Relaxed structures from a DFT study of the reaction SiH4(g) + H* → SiH3* + H2(g) (exchange with a surface group; the molecule's H atom bonds to the surface group's H atom, and the rest of the molecule stays on the surface) at a surface P atom on H-covered InP(001)-2×2

They can include metastable forms and reference structures, such as a clean host or a free molecule. Learned potentials proposed many of the starting structures, and made any amorphous part.

A slab (H20In24P32Si), relaxed in r2SCAN+rVV10 with the first 28 atoms held:
77
Lattice="11.7716 0 0 0 11.7716 0 0 0 30" pbc="T T F"
H 0.703 0.703 6
H 6.588 0.703 6
H 2.24 2.24 6
H 8.126 2.24 6
H 5.183 5.183 6
H 11.069 5.183 6
H 0.703 6.588 6
H 6.588 6.588 6
H 2.24 8.126 6
H 8.126 8.126 6
H 5.183 11.069 6
H 11.069 11.069 6
P 1.472 1.472 6.929
P 7.357 1.472 6.929
P 4.414 4.414 6.929
P 10.3 4.414 6.929
P 1.472 7.357 6.929
P 7.357 7.357 6.929
P 4.414 10.3 6.929
P 10.3 10.3 6.929
In 2.943 0 8.4
In 8.829 0 8.4
In 0 2.943 8.4
In 5.886 2.943 8.4
In 2.943 5.886 8.4
In 8.829 5.886 8.4
In 0 8.829 8.4
In 5.886 8.829 8.4
P 4.467 1.45 9.881
P 10.233 1.567 9.875
P 7.451 4.347 9.863
P 1.449 4.467 9.866
P 10.352 7.337 9.881
P 4.351 7.45 9.876
P 1.566 10.232 9.863
P 7.336 10.351 9.867
In 0.038 0.026 11.13
In 5.924 5.91 11.136
In 2.997 3.011 11.213
In 8.883 8.895 11.217
In 5.932 0.025 11.486
In 8.887 3.02 11.538
In 0.044 5.911 11.486
In 3.006 8.906 11.535
P 1.506 1.5 12.541
P 7.395 7.381 12.547
P 4.471 4.477 12.58
P 10.357 10.369 12.577
P 7.401 1.513 13.063
P 10.361 4.47 13.1
P 1.52 7.399 13.058
P 4.477 10.355 13.099
In 2.917 0.304 14.279
In 0.122 2.726 14.278
In 5.686 3.051 14.279
In 3.241 5.877 14.291
In 8.801 6.182 14.29
In 6.009 8.609 14.28
In 11.586 8.948 14.266
In 9.128 11.766 14.292
P 2.272 3.709 15.443
P 8.162 9.595 15.443
P 6.647 5.207 15.458
P 0.77 11.1 15.459
P 10.982 0.893 15.824
P 3.833 2.148 15.805
P 5.094 6.776 15.826
P 9.731 8.042 15.786
H 1.929 4.03 16.778
H 6.963 4.863 16.794
H 7.829 9.905 16.783
H 1.097 10.767 16.795
H 9.427 5.439 17.913
H 7.685 7.108 18.172
Si 8.806 6.411 18.846
H 9.817 7.385 19.313
H 8.272 5.664 20.011

A slab (H18In24P32Si), relaxed in r2SCAN+rVV10 with the first 28 atoms held:
75
Lattice="11.7716 0 0 0 11.7716 0 0 0 30" pbc="T T F"
H 0.703 0.703 6
H 6.588 0.703 6
H 2.24 2.24 6
H 8.126 2.24 6
H 5.183 5.183 6
H 11.069 5.183 6
H 0.703 6.588 6
H 6.588 6.588 6
H 2.24 8.126 6
H 8.126 8.126 6
H 5.183 11.069 6
H 11.069 11.069 6
P 1.472 1.472 6.929
P 7.357 1.472 6.929
P 4.414 4.414 6.929
P 10.3 4.414 6.929
P 1.472 7.357 6.929
P 7.357 7.357 6.929
P 4.414 10.3 6.929
P 10.3 10.3 6.929
In 2.943 0 8.4
In 8.829 0 8.4
In 0 2.943 8.4
In 5.886 2.943 8.4
In 2.943 5.886 8.4
In 8.829 5.886 8.4
In 0 8.829 8.4
In 5.886 8.829 8.4
P 4.463 1.454 9.874
P 10.231 1.569 9.875
P 7.445 4.353 9.867
P 1.45 4.466 9.869
P 10.349 7.34 9.874
P 4.354 7.446 9.877
P 1.567 10.231 9.862
P 7.337 10.353 9.87
In 0.033 0.027 11.114
In 3.025 3.034 11.216
In 5.92 5.914 11.165
In 8.867 8.876 11.22
In 5.924 0.035 11.479
In 8.884 3.021 11.537
In 0.036 5.921 11.478
In 3.005 8.902 11.535
P 1.531 1.485 12.52
P 4.494 4.464 12.614
P 7.404 7.369 12.571
P 10.381 10.339 12.57
P 7.357 1.554 13.061
P 10.323 4.513 13.093
P 1.529 7.38 13.056
P 4.495 10.343 13.09
In 0.242 2.906 14.149
In 3.006 0.347 14.246
In 8.938 11.639 14.167
In 3.313 5.925 14.315
In 5.957 8.537 14.302
In 11.534 8.846 14.26
In 5.8 3.232 14.415
In 8.624 6.077 14.404
P 11.04 0.829 15.446
P 0.849 11.018 15.393
P 2.319 3.733 15.458
P 8.131 9.542 15.461
P 3.858 2.162 15.806
P 9.702 8.003 15.808
P 6.742 5.128 15.873
P 5.149 6.724 15.909
H 1.887 4.006 16.778
H 7.84 9.959 16.782
H 1.036 10.847 16.789
Si 10.742 1.195 17.633
H 9.714 2.259 17.743
H 0.249 1.639 18.24
H 10.277 11.721 18.287
